Relaxed point defects in NiV2O6 (C2/c)

Each is one defect in a periodic cell, named by the atoms that it adds and removes. Nearby atoms may have rearranged, and its site needn't be the most stable one. Unless it was free, the lattice is the bulk crystal's, which may come from another functional.

One O vacancy (Ni12O71V24, net moment 24 μB), relaxed in r2SCAN+U:
107
Lattice="2.0599 -8.8933 -5.3596 -2.891 13.3399 -5.3621 9.0706 13.3399 -10.7168" pbc="T T T"
Ni 7.583 18.434 -20.122
O 8.664 13.341 -19.045
O 8.199 15.714 -17.626
V 8.722 14.157 -17.481
V 9.623 9.716 -17.41
Ni 6.698 17.025 -17.437
O 7.666 13.28 -16.372
O 9.642 9.045 -15.781
O 4.694 13.43 -15.779
O 7.026 17.025 -15.359
O 7.058 8.204 -15.322
O 7.153 11.004 -14.868
O 7.232 19.793 -14.898
V 7.703 12.549 -14.774
Ni 5.694 18.504 -14.755
V 8.616 8.121 -14.691
Ni 5.664 9.655 -14.737
V 3.624 12.524 -14.696
O 9.173 6.566 -14.598
O 4.14 10.961 -14.606
O 4.247 19.89 -14.635
O 4.338 8.176 -14.165
O 9.204 3.689 -14.146
O 9.268 12.629 -14.148
O 4.305 17.077 -14.149
O 6.626 4.582 -13.71
O 6.655 13.485 -13.7
O 8.622 8.871 -13.098
O 3.679 13.261 -13.116
O 3.668 22.148 -13.103
O 5.993 9.653 -12.651
O 5.995 18.511 -12.668
O 6.229 6.877 -12.21
V 1.721 9.693 -12.163
O 6.149 15.755 -12.208
V 2.669 5.213 -12.071
V 6.701 5.308 -12.102
Ni 4.665 8.149 -12.09
V 6.672 14.207 -12.103
Ni 4.628 17.06 -12.053
V 7.552 0.814 -12.017
O 3.237 6.753 -11.98
V 7.553 9.778 -12.023
V 2.608 14.149 -12.001
O 8.074 2.37 -11.928
O 8.063 11.341 -11.92
O 3.169 15.697 -11.877
O 8.269 5.159 -11.491
O 3.28 9.562 -11.485
O 8.239 14.123 -11.451
O 3.288 18.518 -11.457
O 0.627 8.871 -11.068
O 5.625 4.431 -11.02
O 5.601 13.308 -11.027
O 2.63 13.327 -10.465
O 2.68 4.505 -10.44
O 7.594 9.066 -10.415
O 4.951 -0.683 -9.965
O 0.02 3.891 -9.97
O 5.022 8.164 -9.997
O 5.017 11.015 -9.564
O 0.218 15.37 -9.561
O 5.072 2.133 -9.537
Ni 3.595 0.772 -9.367
V 1.594 3.661 -9.36
V 5.635 3.671 -9.426
Ni 3.68 9.577 -9.417
V 1.52 12.417 -9.381
V 5.578 12.55 -9.441
V 0.718 16.931 -9.447
V 6.58 8.093 -9.348
V 1 9.01 -9.303
O 2.045 2.087 -9.213
O 1.882 10.652 -9.227
O 2.258 -0.71 -8.809
O 2.301 8.108 -8.751
O 4.567 -4.432 -8.385
O 4.596 4.595 -8.343
O -0.464 9.034 -8.27
O 1.642 4.457 -7.792
O 1.641 13.158 -7.758
O -0.989 5.182 -7.415
O 3.943 0.731 -7.307
O 3.937 9.612 -7.31
O -0.973 14.058 -7.321
O 4.123 -2.078 -6.921
O 4.075 6.836 -6.793
Ni 2.607 -0.741 -6.737
V 0.542 5.288 -6.69
V 4.614 5.285 -6.724
Ni 2.567 8.163 -6.664
V -0.406 9.736 -6.666
O -0.903 11.306 -6.743
O 1.091 -2.075 -6.628
O 1.047 6.84 -6.556
O 1.213 0.735 -6.156
O 1.182 9.621 -6.084
O 3.557 4.335 -5.683
O -1.466 8.798 -5.62
O 0.561 4.527 -5.108
O 2.87 -0.707 -4.715
Ni 1.579 0.723 -4.058
V -0.478 3.611 -4.009
V -1.371 8.026 -4.042
O 0.074 2.069 -3.914
O -0.464 4.323 -2.401
Ni 0.524 -0.681 -1.347
